Relaxed structures from a DFT study of a free-standing 1.36 nm thick (110) film of WSi2 (I4/mmm); 6 atomic layers

They can include metastable forms, forms that only their symmetry keeps from distorting, and reference structures, such as a clean host or a free molecule. Many lattices were held, and may come from another functional.

A film (12 Si and 6 W atoms), relaxed in r2SCAN:
18
Lattice="4.5148 0 0 2.227 3.9273 0 0 0 26.4" pbc="T T F"
Si 1.089 0.634 7.488
Si 5.653 3.293 7.488
W 3.371 1.964 7.635
W 0 0 9.822
Si 2.256 1.314 9.77
Si 4.486 2.613 9.77
Si 1.122 0.653 12.061
W 3.371 1.964 12.074
Si 5.62 3.274 12.061
W 0 0 14.326
Si 2.249 1.31 14.339
Si 4.492 2.617 14.339
Si 1.115 0.649 16.63
W 3.371 1.964 16.578
Si 5.627 3.278 16.63
W 0 0 18.765
Si 2.282 1.329 18.912
Si 4.46 2.598 18.912
